Cubic Mg3Y2Sb4 from first principles

Mg3Y2Sb4 was built from Mg3Y2As4 (P-43m; itself a randomly generated crystal) by replacing As by Sb.

The geometry is from r2SCAN (VASP, 450 eV cutoff) under symmetry constraints. Single-point runs followed with the hybrid HSE06@PBE (GPAW). Values from PBE (VASP) and the machine-learned potential MACE-MPA-0 follow a separate relaxation.

Computing times, on virtual CPUs of a shared server
Method | k-points | One run
r2SCAN (VASP) | 4×4×4 | not given
r2SCAN (GPAW) | 4×4×4 | 16 min on 8 CPUs
PBE (VASP) | 4×4×4 | not given
mBJ (VASP) | 4×4×4 | not given
HSE06@PBE (GPAW) | 3×3×3 | 2.3 min on 4 CPUs
MACE-MPA-0 | n/a | under 1 s on 1 CPU
One run is the wall time to compute the 9-atom cell from scratch, at fixed geometry with those k-points, plus any analysis of its bands, orbitals and charges, which differs between methods.

The HSE06@PBE k-mesh misses a band edge, which was reached by a step of 0.25 eV along the r2SCAN bands.

data_Mg3Y2Sb4
_symmetry_space_group_name_H-M 'P-43m'
_symmetry_Int_Tables_number 215
_cell_length_a 6.827
_cell_length_b 6.827
_cell_length_c 6.827
_cell_angle_alpha 90
_cell_angle_beta 90
_cell_angle_gamma 90
loop_
_atom_site_label
_atom_site_fract_x
_atom_site_fract_y
_atom_site_fract_z
Mg1 0 0 0.5
Sb1 0.2463 0.2463 0.2463
Y1 0 0 0
Y2 0.5 0.5 0.5

Property | r2SCAN | HSE06@PBE | PBE | MACE-MPA-0
Band gap (eV) | 1.32 | 1.64 | 1.07 | n/a
Formation energy (eV/atom) | −0.675 | n/a | −0.520 | −0.447
Volume per atom (Å³) | 35.36 | n/a | 35.73 | 35.89
Bulk modulus (GPa) | n/a | n/a | n/a | 43
Harmonic-mean electron mass (m_e) | 0.424 | n/a | 0.433 | n/a
Harmonic-mean hole mass (m_e) | 0.40 | n/a | 0.38 | n/a

In r2SCAN the gap is indirect; the valence edge is mainly Sb p; the conduction edge is mainly Y d.

At 0 K, MACE-MPA-0 finds no imaginary vibration in a supercell of 72 atoms.